Relaxed structures from a DFT study of Al on Sn's site in SnO2 (P42/mnm)

They can include metastable forms and reference structures, such as a clean host or a free molecule. Learned potentials proposed many of the starting structures, and made any amorphous part.

A periodic cell (AlO80Sn39, charge +1, net moment 2 μB), relaxed in HSE06:
120
Lattice="9.5091 -4.7546 -6.3757 -4.7546 -9.5091 6.3757 -9.5091 4.7546 -6.3757" pbc="T T T"
O 0.874 -0.88 -11.289
O 1.429 -3.266 -9.575
O -1.461 -1.43 -9.597
Sn 0.082 -0.083 -9.573
O -3.264 1.431 -9.596
O -3.846 -5.68 -7.962
O -0.92 -3.812 -7.974
O 3.844 -3.844 -7.976
Sn -2.375 -2.357 -7.959
Sn 2.391 -2.393 -7.969
O -3.831 -0.911 -7.973
O 0.939 -0.941 -7.951
O -5.673 0.936 -7.979
O -3.338 -8.073 -6.358
O -1.461 -6.209 -6.382
O 3.305 -6.217 -6.376
Sn -0.001 -4.752 -6.379
Sn 4.737 -4.754 -6.372
Sn -4.75 -4.747 -6.373
O -3.298 -3.29 -6.378
O 1.466 -3.307 -6.373
O -6.219 -1.448 -6.377
O -1.448 -1.443 -6.38
Sn -4.77 0.016 -6.376
O -8.045 1.434 -6.38
O -3.283 1.442 -6.382
O 6.218 -3.315 -6.35
O -5.633 -8.576 -4.926
O -0.907 -8.599 -4.782
O 3.848 -8.582 -4.785
Sn -2.365 -7.145 -4.797
Sn 2.371 -7.136 -4.783
Sn -7.216 -7.046 -4.79
O -3.834 -5.688 -4.788
O 0.916 -5.68 -4.785
O 5.711 -5.671 -4.798
O -5.69 -3.841 -4.783
O -0.923 -3.828 -4.786
O 3.839 -3.829 -4.777
Sn -7.135 -2.373 -4.782
Sn -2.371 -2.366 -4.798
Sn 2.367 -2.366 -4.778
O -8.599 -0.916 -4.773
O -3.832 -0.918 -4.789
O 0.913 -0.915 -4.758
O -5.677 0.936 -4.774
Sn -7.156 2.401 -4.8
Sn 7.085 -7.177 -4.739
O -1.483 -10.949 -3.197
Sn 0.017 -9.532 -3.187
Sn 4.738 -9.522 -3.18
O -3.327 -8.057 -3.216
O 1.464 -8.064 -3.188
O 6.201 -8.059 -3.156
O -6.193 -6.245 -3.213
O -1.469 -6.205 -3.193
O 3.306 -6.215 -3.195
Sn -4.759 -4.766 -3.201
Sn -0.002 -4.75 -3.195
Sn 4.75 -4.753 -3.187
Sn -9.539 -4.727 -3.175
O -8.06 -3.292 -3.187
O -3.311 -3.307 -3.22
O 1.446 -3.29 -3.184
O -6.197 -1.459 -3.185
O -1.459 -1.462 -3.181
O -10.977 -1.44 -3.181
Sn -9.516 0.008 -3.187
Sn -4.745 -0.001 -3.195
O -3.27 1.43 -3.169
Sn 0.001 -0.004 -3.127
Sn 2.425 -11.936 -1.574
O 0.93 -10.456 -1.584
O -5.651 -8.618 -1.635
O -0.933 -8.589 -1.614
O 3.828 -8.59 -1.59
Sn -7.116 -7.158 -1.602
Sn -2.382 -7.13 -1.602
Sn 2.377 -7.133 -1.596
O -8.574 -5.683 -1.612
O -3.826 -5.664 -1.599
O 0.912 -5.679 -1.608
O -10.439 -3.829 -1.573
O -5.665 -3.833 -1.599
O -0.916 -3.8 -1.58
Sn -11.907 -2.382 -1.582
Sn -7.134 -2.377 -1.597
Sn -2.406 -2.413 -1.649
Sn 2.363 -2.361 -1.589
O -8.583 -0.91 -1.598
O -3.791 -0.914 -1.57
O 0.916 -0.905 -1.506
Al -14.053 -4.697 -0.092
O -1.453 -10.969 0
O 3.29 -10.958 0.02
Sn -4.751 -9.497 0.015
Sn -0.019 -9.491 -0.018
O -3.304 -8.042 -0.005
O 1.443 -8.042 -0.002
O -10.942 -6.224 -0.002
O -6.194 -6.234 -0.006
O -1.461 -6.201 -0.006
Sn -9.491 -4.773 0
Sn -4.762 -4.761 -0.005
Sn 0.011 -4.77 -0.005
O -8.044 -3.308 -0.004
O -3.27 -3.267 -0.009
O -1.357 -1.324 0.012
O 0.879 -10.39 1.598
O -5.67 -8.597 1.621
O -0.936 -8.573 1.59
Sn -7.123 -7.152 1.598
Sn -2.382 -7.123 1.598
O -8.568 -5.692 1.596
O -3.82 -5.65 1.591
O -0.917 -3.79 1.568
O -1.468 -10.952 3.192
O -3.304 -8.049 3.197
O -6.194 -6.241 3.2
O -5.622 -8.642 4.904

A periodic cell (AlO80Sn39, net moment 1 μB), relaxed in HSE06:
120
Lattice="9.5091 -4.7546 -6.3757 -4.7546 -9.5091 6.3757 -9.5091 4.7546 -6.3757" pbc="T T T"
O 0.883 -0.889 -11.282
O 1.439 -3.273 -9.57
O -1.457 -1.453 -9.571
O -3.28 1.443 -9.571
O -0.941 -3.846 -7.968
O 3.814 -3.825 -7.973
Sn -2.386 -2.365 -7.975
Sn 2.368 -2.359 -7.974
O -3.846 -0.913 -7.966
O 0.915 -0.909 -7.997
O -5.69 0.945 -7.976
O -3.828 -5.708 -7.949
O -3.384 -8.149 -6.376
O -1.477 -6.243 -6.376
O 3.29 -6.207 -6.376
Sn -4.762 -4.741 -6.376
Sn -0.002 -4.744 -6.376
Sn 4.744 -4.744 -6.376
O -3.3 -3.299 -6.376
O 1.441 -3.282 -6.376
O 6.185 -3.286 -6.376
O -6.211 -1.457 -6.376
O -1.458 -1.459 -6.376
Sn -4.777 0.027 -6.376
Sn -0.003 -0.007 -6.376
O -8.038 1.432 -6.376
O -3.29 1.456 -6.376
O -5.639 -8.627 -4.905
O -0.939 -8.598 -4.799
O 3.83 -8.597 -4.781
Sn -7.089 -7.176 -4.796
Sn 2.379 -7.132 -4.781
Sn 7.138 -7.113 -4.795
O -3.829 -5.709 -4.802
O 0.907 -5.679 -4.784
O 5.66 -5.672 -4.78
O -5.664 -3.832 -4.772
O -0.941 -3.846 -4.783
O 3.814 -3.825 -4.779
Sn -7.132 -2.376 -4.781
Sn -2.386 -2.365 -4.777
Sn 2.368 -2.359 -4.778
O -8.588 -0.923 -4.781
O -3.846 -0.913 -4.785
O 0.915 -0.909 -4.754
O -5.69 0.945 -4.776
Sn -7.171 2.42 -4.798
Sn -2.336 -7.107 -4.736
Sn -4.751 -9.508 -3.269
O -1.474 -10.945 -3.2
Sn 0.009 -9.525 -3.182
Sn 4.764 -9.517 -3.191
O -3.284 -8.053 -3.198
O 1.45 -8.054 -3.191
O 6.215 -8.058 -3.193
O -6.182 -6.234 -3.199
O -1.439 -6.203 -3.162
O 3.291 -6.206 -3.189
Sn -9.5 -4.77 -3.194
Sn -4.745 -4.763 -3.185
Sn 0.008 -4.736 -3.181
Sn 4.744 -4.74 -3.185
O -8.059 -3.299 -3.185
O -3.294 -3.304 -3.183
O 1.439 -3.273 -3.181
O -6.218 -1.452 -3.187
O -1.457 -1.454 -3.181
O -10.948 -1.449 -3.214
Sn -9.501 0.019 -3.195
Sn -4.765 0.015 -3.191
O -3.28 1.443 -3.18
Sn 2.42 -11.93 -1.58
O 0.94 -10.453 -1.601
O -5.66 -8.597 -1.621
O -0.908 -8.597 -1.59
O 3.845 -8.586 -1.604
Sn -7.112 -7.147 -1.6
Sn -2.372 -7.149 -1.582
Sn 2.377 -7.131 -1.595
O -8.568 -5.676 -1.602
O -3.824 -5.686 -1.594
O 0.921 -5.678 -1.595
O -10.448 -3.844 -1.577
O -5.679 -3.843 -1.595
O -0.923 -3.83 -1.589
Sn -11.845 -2.352 -1.64
Sn -7.13 -2.378 -1.595
Sn -2.372 -2.358 -1.581
Sn 2.338 -2.335 -1.578
O -8.602 -0.924 -1.592
O -3.849 -0.918 -1.595
O 0.883 -0.889 -1.47
O -1.46 -10.958 0
O 3.295 -10.942 0
Sn 0.03 -9.538 0
O -3.298 -8.065 0
O 1.47 -8.064 0
O -10.937 -6.215 0
O -6.199 -6.22 0
O -1.451 -6.218 0
Sn -9.483 -4.775 0
Sn -4.748 -4.757 0
Sn 0.001 -4.753 0
O -8.056 -3.298 0
O -3.303 -3.297 0
O -1.449 -1.436 0
Al -0.132 -0.133 0
O 0.94 -10.453 1.601
O -5.66 -8.597 1.621
O -0.908 -8.597 1.589
Sn -7.112 -7.147 1.6
Sn -2.372 -7.149 1.582
O -8.568 -5.676 1.602
O -3.824 -5.685 1.594
O -0.923 -3.83 1.589
O -1.474 -10.945 3.2
O -3.284 -8.053 3.198
O -6.182 -6.234 3.199
Sn -4.751 -9.508 3.269
O -5.64 -8.627 4.905

A periodic cell (AlO80Sn39, charge -1), relaxed in HSE06:
120
Lattice="9.5091 -4.7546 -6.3757 -4.7546 -9.5091 6.3757 -9.5091 4.7546 -6.3757" pbc="T T T"
O 0.888 -0.893 -11.256
O 1.43 -3.292 -9.57
O -1.456 -1.445 -9.56
Sn 0 0 -9.639
O -3.281 1.449 -9.567
O -3.826 -5.671 -7.968
O -0.937 -3.835 -7.968
O 3.813 -3.828 -7.972
Sn -2.389 -2.366 -7.975
Sn 2.354 -2.373 -7.974
O -3.848 -0.909 -7.964
O 0.91 -0.916 -7.99
O -5.694 0.946 -7.978
O -3.349 -8.111 -6.376
O -1.465 -6.235 -6.376
O 3.297 -6.207 -6.376
Sn -4.752 -4.753 -6.376
Sn -0.021 -4.764 -6.376
Sn 4.75 -4.74 -6.376
O -3.303 -3.291 -6.376
O 1.434 -3.297 -6.376
O 6.185 -3.277 -6.376
O -1.463 -1.452 -6.376
O -6.222 -1.443 -6.376
Sn -4.778 0.035 -6.376
Sn 0.001 0 -6.376
O -8.041 1.423 -6.376
O -3.288 1.459 -6.376
O -5.642 -8.616 -4.881
O -0.913 -8.605 -4.781
O 3.837 -8.588 -4.784
Sn -7.08 -7.174 -4.793
Sn -2.415 -7.184 -4.808
Sn 2.378 -7.132 -4.782
Sn 7.171 -7.08 -4.808
O -3.826 -5.671 -4.784
O 0.918 -5.675 -4.784
O 5.669 -5.659 -4.781
O -5.662 -3.818 -4.777
O -0.937 -3.835 -4.784
O 3.813 -3.828 -4.78
Sn -7.131 -2.377 -4.781
Sn -2.389 -2.366 -4.776
Sn 2.354 -2.373 -4.778
O -8.601 -0.937 -4.777
O -3.848 -0.909 -4.788
O 0.91 -0.916 -4.762
O -5.694 0.946 -4.774
Sn -7.182 2.419 -4.793
O -1.472 -10.958 -3.191
Sn 0.01 -9.527 -3.185
Sn 4.775 -9.5 -3.19
O -3.298 -8.064 -3.185
O 1.461 -8.06 -3.189
O 6.22 -8.033 -3.208
O -6.183 -6.218 -3.194
O -1.464 -6.231 -3.208
O 3.294 -6.204 -3.189
Sn -9.499 -4.773 -3.191
Sn -0.02 -4.763 -3.19
Sn -4.734 -4.746 -3.186
Sn 4.746 -4.736 -3.185
O -8.048 -3.305 -3.187
O -3.289 -3.278 -3.168
O 1.429 -3.291 -3.181
O -10.973 -1.477 -3.168
O -6.215 -1.45 -3.187
O -1.456 -1.445 -3.191
Sn -9.529 -0.009 -3.186
Sn -4.763 0.018 -3.191
O -3.281 1.449 -3.185
Sn 0 0 -3.113
Sn 2.429 -11.928 -1.583
O 0.94 -10.455 -1.602
O -5.664 -8.593 -1.614
O -0.906 -8.6 -1.588
O 3.848 -8.572 -1.599
Sn -7.108 -7.137 -1.598
Sn -2.365 -7.143 -1.6
Sn 2.378 -7.132 -1.595
O -8.567 -5.681 -1.596
O -3.817 -5.675 -1.592
O 0.908 -5.691 -1.599
O -10.422 -3.85 -1.595
O -5.672 -3.834 -1.592
O -0.927 -3.838 -1.592
Sn -11.924 -2.429 -1.568
Sn -7.131 -2.377 -1.594
Sn -2.338 -2.325 -1.568
Sn 2.327 -2.335 -1.583
O -8.591 -0.921 -1.592
O -3.841 -0.905 -1.595
O 0.888 -0.893 -1.495
O -1.466 -10.969 0
O 3.287 -10.933 0
Sn 0.025 -9.544 0
O -3.291 -8.057 0
O 1.468 -8.066 0
O -10.939 -6.232 0
O -6.187 -6.212 0
O -1.451 -6.219 0
Sn -9.504 -4.77 0
Sn -0.001 -4.756 0
Sn -4.732 -4.745 0
O -8.051 -3.302 0
O -3.289 -3.274 0
O -1.405 -1.398 0
Al 0.001 0 0
O 0.941 -10.455 1.602
O -5.664 -8.593 1.614
O -0.906 -8.6 1.588
Sn -7.108 -7.137 1.598
Sn -2.365 -7.143 1.599
O -8.567 -5.681 1.596
O -3.817 -5.675 1.592
O -0.927 -3.838 1.592
O -1.472 -10.958 3.191
O -3.298 -8.064 3.184
O -6.183 -6.217 3.194
O -5.642 -8.616 4.88

A periodic cell (AlO80Sn39, charge +1, net moment 2 μB), relaxed in DD-r2SCAN (24.3% exact exchange):
120
Lattice="9.4416 -4.7208 -6.343 -4.7208 -9.4416 6.343 -9.4416 4.7208 -6.343" pbc="T T T"
O 0.871 -0.876 -11.228
O 1.416 -3.245 -9.523
O -1.45 -1.421 -9.546
Sn 0.083 -0.087 -9.519
O -3.244 1.417 -9.545
O -3.817 -5.643 -7.918
O -0.915 -3.783 -7.93
O 3.814 -3.816 -7.933
Sn 2.375 -2.378 -7.925
Sn -2.358 -2.342 -7.914
O -3.802 -0.908 -7.929
O 0.934 -0.938 -7.905
O -5.634 0.929 -7.936
O -3.313 -8.017 -6.324
O -1.448 -6.162 -6.347
O 3.283 -6.173 -6.34
Sn -4.717 -4.716 -6.337
Sn 0 -4.72 -6.344
Sn 4.703 -4.72 -6.336
O -3.276 -3.27 -6.342
O 1.455 -3.287 -6.337
O 6.172 -3.296 -6.314
O -6.173 -1.438 -6.341
O -1.436 -1.432 -6.344
Sn -4.737 0.014 -6.34
O -7.99 1.421 -6.344
O -3.262 1.428 -6.347
O -5.599 -8.515 -4.892
O -0.901 -8.537 -4.755
O 3.818 -8.521 -4.757
Sn -2.346 -7.095 -4.77
Sn 2.353 -7.087 -4.755
Sn -7.167 -6.997 -4.763
O -3.806 -5.652 -4.761
O 0.912 -5.643 -4.757
O 5.673 -5.635 -4.771
O -5.652 -3.814 -4.755
O -0.917 -3.799 -4.758
Sn -7.085 -2.358 -4.754
Sn -2.354 -2.35 -4.77
O -3.803 -0.915 -4.761
Sn -7.105 2.384 -4.773
Sn 7.029 -7.133 -4.708
O 3.809 -3.801 -4.749
Sn 2.351 -2.351 -4.75
O -8.535 -0.913 -4.746
O 0.908 -0.912 -4.73
O -5.64 0.931 -4.746
O -1.471 -10.871 -3.177
Sn 0.018 -9.466 -3.167
Sn 4.703 -9.457 -3.16
O -3.306 -8.003 -3.197
O 1.452 -8.01 -3.168
O -6.148 -6.202 -3.194
O -1.457 -6.16 -3.173
O 3.286 -6.171 -3.176
Sn -9.472 -4.694 -3.156
Sn -4.727 -4.736 -3.182
Sn -0.002 -4.718 -3.175
Sn 4.717 -4.721 -3.168
O -8.004 -3.272 -3.168
O -3.291 -3.288 -3.203
O 1.434 -3.27 -3.164
O -1.448 -1.451 -3.161
O -10.897 -1.429 -3.162
O -6.151 -1.449 -3.166
Sn -9.448 0.007 -3.168
Sn -4.711 -0.003 -3.176
O 6.152 -8.007 -3.133
Sn 0 -0.005 -3.107
O -3.249 1.416 -3.149
Sn 2.408 -11.853 -1.562
O 0.926 -10.387 -1.573
O -5.613 -8.557 -1.624
O -0.928 -8.527 -1.603
O 3.798 -8.53 -1.578
Sn -7.065 -7.11 -1.591
Sn -2.366 -7.082 -1.592
Sn 2.36 -7.084 -1.585
O -8.51 -5.647 -1.602
O -3.798 -5.627 -1.588
O 0.908 -5.642 -1.597
O -10.366 -3.801 -1.562
O -5.628 -3.806 -1.589
O -0.911 -3.772 -1.567
Sn -11.822 -2.366 -1.571
Sn -7.083 -2.362 -1.585
Sn -2.393 -2.4 -1.639
Sn 2.347 -2.347 -1.578
O -8.519 -0.906 -1.587
O -3.762 -0.91 -1.558
O 0.913 -0.903 -1.498
Al -13.946 -4.664 -0.093
O -1.441 -10.89 0.004
O 3.268 -10.881 0.025
Sn -4.717 -9.431 0.019
Sn -0.02 -9.425 -0.015
O -3.283 -7.987 -0.002
O 1.43 -7.987 0.001
O -10.862 -6.18 0.001
O -6.149 -6.19 -0.003
O -1.45 -6.157 -0.003
Sn -9.424 -4.74 0.002
Sn -4.728 -4.728 -0.002
Sn 0.012 -4.739 -0.002
O -7.988 -3.288 -0.001
O -3.251 -3.249 -0.006
O -1.349 -1.319 0.019
O 0.873 -10.318 1.593
O -5.632 -8.536 1.616
O -0.932 -8.511 1.584
Sn -7.073 -7.103 1.593
Sn -2.366 -7.074 1.592
O -8.506 -5.656 1.591
O -3.792 -5.612 1.586
O -0.913 -3.763 1.562
O -1.455 -10.874 3.178
O -3.282 -7.995 3.183
O -6.15 -6.196 3.186
O -5.582 -8.578 4.882

A periodic cell (AlO80Sn39, net moment 1 μB), relaxed in DD-r2SCAN (24.3% exact exchange):
120
Lattice="9.4416 -4.7208 -6.343 -4.7208 -9.4416 6.343 -9.4416 4.7208 -6.343" pbc="T T T"
O 0.878 -0.885 -11.222
O 1.428 -3.25 -9.52
O -1.446 -1.44 -9.521
O -3.26 1.432 -9.521
O 0.91 -0.903 -7.956
O -3.8 -5.669 -7.907
O -0.937 -3.816 -7.927
O 3.784 -3.795 -7.931
Sn -2.37 -2.347 -7.934
Sn 2.351 -2.34 -7.933
O -3.818 -0.907 -7.925
O -5.653 0.942 -7.935
O -3.358 -8.087 -6.343
O -1.463 -6.194 -6.343
O 3.267 -6.159 -6.343
Sn -4.73 -4.705 -6.343
Sn -0.002 -4.709 -6.343
Sn 4.71 -4.71 -6.343
O -3.279 -3.276 -6.343
O 1.428 -3.259 -6.343
O 6.137 -3.263 -6.343
O -6.165 -1.443 -6.343
O -1.446 -1.446 -6.343
Sn -4.744 0.028 -6.343
Sn -0.004 -0.006 -6.343
O -7.983 1.421 -6.343
O -3.27 1.445 -6.343
O -5.604 -8.562 -4.878
O -0.935 -8.534 -4.775
O 3.799 -8.533 -4.756
Sn -7.04 -7.123 -4.772
Sn 2.361 -7.08 -4.756
Sn 7.085 -7.062 -4.77
O -3.8 -5.669 -4.778
O 0.901 -5.639 -4.758
O 5.62 -5.633 -4.755
O -0.937 -3.816 -4.758
O 3.784 -3.795 -4.754
Sn -7.082 -2.358 -4.756
Sn -2.37 -2.347 -4.752
Sn 2.351 -2.34 -4.753
O -8.525 -0.917 -4.756
O -3.818 -0.907 -4.761
O -5.653 0.942 -4.751
Sn -7.12 2.403 -4.773
Sn -2.315 -7.05 -4.708
O -5.627 -3.801 -4.747
O 0.91 -0.903 -4.729
Sn -4.717 -9.439 -3.253
O -1.461 -10.864 -3.183
Sn 0.009 -9.455 -3.166
Sn 4.729 -9.449 -3.174
O -3.262 -7.995 -3.182
O 1.437 -7.997 -3.174
O 6.168 -8.002 -3.175
O -6.137 -6.187 -3.183
O 3.269 -6.159 -3.172
Sn -9.433 -4.735 -3.177
Sn -4.713 -4.728 -3.169
Sn 0.008 -4.7 -3.164
Sn 4.709 -4.705 -3.168
O -8.005 -3.276 -3.168
O -3.274 -3.282 -3.167
O 1.428 -3.25 -3.165
O -10.867 -1.434 -3.201
O -6.173 -1.438 -3.17
O -1.446 -1.44 -3.165
Sn -9.433 0.021 -3.179
Sn -4.732 0.016 -3.174
O -3.26 1.432 -3.164
O -1.426 -6.155 -3.142
Sn 2.401 -11.844 -1.571
O 0.935 -10.38 -1.593
O -5.622 -8.533 -1.612
O -0.904 -8.533 -1.581
O 3.815 -8.522 -1.596
Sn -7.063 -7.095 -1.592
Sn -2.356 -7.098 -1.573
Sn 2.36 -7.079 -1.587
O -8.505 -5.637 -1.593
O -3.796 -5.646 -1.585
O 0.917 -5.637 -1.586
O -10.377 -3.813 -1.567
O -5.642 -3.812 -1.587
O -0.919 -3.799 -1.581
Sn -7.08 -2.359 -1.586
Sn -11.757 -2.329 -1.635
Sn -2.356 -2.341 -1.573
Sn 2.321 -2.317 -1.569
O -8.54 -0.919 -1.584
O -3.822 -0.912 -1.587
O 0.878 -0.885 -1.463
O -1.448 -10.877 0
O 3.274 -10.861 0
Sn 0.03 -9.469 0
O -3.278 -8.009 0
O 1.458 -8.008 0
O -10.858 -6.167 0
O -6.154 -6.173 0
O -1.44 -6.171 0
Sn -9.415 -4.74 0
Sn -4.716 -4.723 0
Sn -0.001 -4.718 0
O -8.001 -3.275 0
O -3.283 -3.275 0
O -1.441 -1.426 0
Al -0.136 -0.134 0
O 0.935 -10.38 1.594
O -5.622 -8.533 1.613
O -0.904 -8.533 1.581
Sn -7.063 -7.095 1.593
Sn -2.356 -7.098 1.574
O -8.505 -5.637 1.594
O -3.796 -5.646 1.586
O -0.919 -3.799 1.581
O -1.461 -10.864 3.184
O -3.262 -7.995 3.183
O -6.137 -6.187 3.183
Sn -4.717 -9.439 3.253
O -5.604 -8.563 4.879

A periodic cell (AlO80Sn39, charge -1), relaxed in DD-r2SCAN (24.3% exact exchange):
120
Lattice="9.4416 -4.7208 -6.343 -4.7208 -9.4416 6.343 -9.4416 4.7208 -6.343" pbc="T T T"
O 0.884 -0.89 -11.195
Sn 0 0 -9.588
O 1.417 -3.271 -9.521
O -1.444 -1.433 -9.51
O -3.262 1.438 -9.517
O -3.798 -5.632 -7.927
O -0.933 -3.805 -7.927
O 3.783 -3.799 -7.93
Sn 2.337 -2.356 -7.933
Sn -2.372 -2.349 -7.934
O -3.819 -0.904 -7.923
O 0.905 -0.911 -7.948
O -5.656 0.941 -7.937
O -3.329 -8.056 -6.343
O -1.454 -6.189 -6.343
O 3.275 -6.161 -6.343
Sn -4.719 -4.719 -6.343
Sn -0.022 -4.731 -6.343
Sn 4.716 -4.706 -6.343
O -3.282 -3.269 -6.343
O 1.421 -3.276 -6.343
O 6.137 -3.254 -6.343
O -6.176 -1.43 -6.343
O -1.451 -1.439 -6.343
Sn -4.745 0.034 -6.343
Sn 0 0 -6.343
O -7.985 1.411 -6.343
O -3.268 1.448 -6.343
O -5.606 -8.551 -4.853
O -0.91 -8.541 -4.756
O 3.807 -8.525 -4.759
Sn -7.033 -7.12 -4.768
Sn -2.4 -7.133 -4.783
Sn 2.36 -7.081 -4.757
Sn 7.12 -7.028 -4.783
O -3.798 -5.632 -4.758
O 0.913 -5.637 -4.759
O 5.63 -5.621 -4.756
O -5.624 -3.788 -4.752
O -0.933 -3.805 -4.759
O 3.783 -3.799 -4.755
Sn -7.082 -2.36 -4.756
Sn 2.337 -2.356 -4.753
Sn -2.372 -2.349 -4.752
O -8.539 -0.932 -4.752
O -3.82 -0.904 -4.763
Sn -7.13 2.4 -4.768
O 0.905 -0.911 -4.737
O -5.656 0.941 -4.749
O -1.46 -10.879 -3.174
Sn 0.009 -9.459 -3.168
Sn 4.741 -9.433 -3.174
O -3.277 -8.008 -3.167
O 1.448 -8.004 -3.173
O 6.173 -7.977 -3.192
O -6.139 -6.17 -3.178
O -1.453 -6.185 -3.192
O 3.272 -6.158 -3.173
Sn -9.433 -4.738 -3.174
Sn -4.701 -4.712 -3.169
Sn -0.02 -4.729 -3.174
Sn 4.712 -4.703 -3.168
O -7.993 -3.283 -3.17
O -3.268 -3.256 -3.151
O 1.417 -3.271 -3.165
O -10.895 -1.464 -3.151
O -6.17 -1.437 -3.17
O -1.444 -1.433 -3.176
Sn -9.462 -0.008 -3.169
Sn -4.73 0.018 -3.174
O -3.262 1.438 -3.168
Sn 0 0 -3.097
Sn 2.409 -11.841 -1.574
O 0.935 -10.382 -1.594
O -5.626 -8.53 -1.605
O -0.902 -8.537 -1.58
O 3.818 -8.509 -1.591
Sn -7.059 -7.085 -1.59
Sn -2.349 -7.092 -1.591
Sn 2.36 -7.081 -1.586
O 0.902 -5.653 -1.591
O -8.505 -5.642 -1.587
O -3.788 -5.636 -1.583
O -10.351 -3.82 -1.587
O -5.634 -3.804 -1.584
O -0.923 -3.808 -1.584
Sn -11.842 -2.412 -1.559
Sn -7.082 -2.36 -1.585
Sn -2.321 -2.308 -1.559
Sn 2.311 -2.321 -1.574
O -8.529 -0.916 -1.583
O -3.811 -0.9 -1.587
O 0.884 -0.89 -1.49
O -1.454 -10.889 0
O 3.264 -10.852 0
Sn 0.024 -9.475 0
O -3.27 -8.002 0
O 1.455 -8.011 0
O -10.859 -6.186 0
O -6.142 -6.165 0
O -1.439 -6.172 0
Sn -9.437 -4.735 0
Sn -4.699 -4.71 0
Sn -0.002 -4.722 0
O -7.997 -3.28 0
O -3.267 -3.252 0
O -1.392 -1.385 0
Al 0 0 0
O 0.935 -10.382 1.594
O -5.626 -8.53 1.606
O -0.902 -8.537 1.58
Sn -7.059 -7.085 1.59
Sn -2.349 -7.092 1.591
O -8.505 -5.642 1.588
O -3.788 -5.636 1.584
O -0.923 -3.808 1.584
O -1.46 -10.879 3.175
O -3.277 -8.008 3.167
O -6.139 -6.17 3.178
O -5.606 -8.551 4.853

A periodic cell (AlO80Sn39, charge -1), relaxed in r2SCAN:
120
Lattice="9.5192 -4.7596 -6.4013 -4.7596 -9.5192 6.4013 -9.5192 4.7596 -6.4013" pbc="T T T"
O 0.888 -0.893 -11.306
Sn 0 0 -9.678
O 1.428 -3.296 -9.608
O -1.457 -1.445 -9.598
O -3.286 1.45 -9.605
O -3.83 -5.678 -7.999
O -0.94 -3.837 -8
O 3.815 -3.831 -8.003
Sn -2.392 -2.368 -8.007
Sn 2.356 -2.375 -8.006
O -3.852 -0.91 -7.995
O 0.911 -0.918 -8.022
O -5.703 0.949 -8.01
O -3.359 -8.124 -6.401
O -1.467 -6.241 -6.401
O 3.301 -6.212 -6.401
Sn -4.758 -4.757 -6.401
Sn -0.023 -4.769 -6.401
Sn 4.754 -4.744 -6.401
O -3.308 -3.294 -6.401
O 1.433 -3.302 -6.401
O 6.188 -3.279 -6.401
O -1.464 -1.452 -6.401
O -6.228 -1.442 -6.401
Sn -4.785 0.036 -6.401
Sn 0 0 -6.401
O -8.049 1.422 -6.401
O -3.293 1.46 -6.401
O -5.648 -8.625 -4.905
O -0.916 -8.612 -4.8
O 3.839 -8.596 -4.803
Sn -7.088 -7.181 -4.812
Sn -2.42 -7.193 -4.828
Sn 2.379 -7.139 -4.801
Sn 7.179 -7.085 -4.828
O -3.83 -5.678 -4.803
O 0.92 -5.682 -4.803
O 5.675 -5.666 -4.8
O -5.668 -3.82 -4.796
O -0.94 -3.837 -4.803
O 3.815 -3.831 -4.799
Sn -7.14 -2.379 -4.8
Sn -2.392 -2.368 -4.795
Sn 2.356 -2.375 -4.796
O -8.611 -0.939 -4.795
O -3.852 -0.91 -4.807
O 0.911 -0.918 -4.78
O -5.703 0.949 -4.792
Sn -7.191 2.422 -4.812
O -1.474 -10.968 -3.204
Sn 0.009 -9.537 -3.197
Sn 4.78 -9.51 -3.203
O -3.303 -8.074 -3.197
O 1.461 -8.069 -3.202
O 6.225 -8.041 -3.222
O -6.188 -6.223 -3.207
O -1.466 -6.237 -3.222
O 3.298 -6.209 -3.202
Sn -9.51 -4.777 -3.203
Sn -4.739 -4.75 -3.198
Sn -0.021 -4.768 -3.203
Sn 4.75 -4.741 -3.197
O -8.058 -3.309 -3.199
O -3.294 -3.281 -3.179
O 1.428 -3.295 -3.194
O -10.985 -1.478 -3.179
O -6.221 -1.449 -3.199
O -1.457 -1.445 -3.204
Sn -9.54 -0.008 -3.198
Sn -4.769 0.019 -3.203
O -3.286 1.45 -3.197
Sn 0 0 -3.124
Sn 2.431 -11.94 -1.589
O 0.943 -10.468 -1.609
O -5.671 -8.601 -1.621
O -0.908 -8.608 -1.594
O 3.851 -8.579 -1.605
Sn -2.368 -7.151 -1.606
Sn -7.116 -7.143 -1.604
Sn 2.379 -7.139 -1.601
O -8.575 -5.688 -1.602
O -3.82 -5.681 -1.598
O 0.908 -5.699 -1.605
O -10.435 -3.853 -1.601
O -5.68 -3.837 -1.598
O -0.931 -3.841 -1.598
Sn -11.939 -2.433 -1.573
Sn -7.14 -2.379 -1.6
Sn -2.34 -2.326 -1.573
Sn 2.328 -2.338 -1.589
O -8.599 -0.922 -1.598
O -3.844 -0.906 -1.601
O 0.888 -0.893 -1.496
O -1.467 -10.979 0
O 3.289 -10.94 0
Sn 0.025 -9.555 0
O -3.296 -8.067 0
O 1.468 -8.076 0
O -10.948 -6.239 0
O -6.193 -6.217 0
O -1.452 -6.224 0
Sn -9.514 -4.774 0
Sn -0.002 -4.761 0
Sn -4.737 -4.749 0
O -8.061 -3.306 0
O -3.293 -3.277 0
O -1.402 -1.394 0
Al 0 0 0
O 0.943 -10.468 1.609
O -5.671 -8.601 1.621
O -0.908 -8.608 1.594
Sn -2.368 -7.151 1.606
Sn -7.116 -7.143 1.605
O -8.575 -5.688 1.603
O -3.82 -5.681 1.599
O -0.931 -3.841 1.599
O -1.474 -10.968 3.204
O -3.303 -8.074 3.198
O -6.188 -6.223 3.208
O -5.648 -8.625 4.905
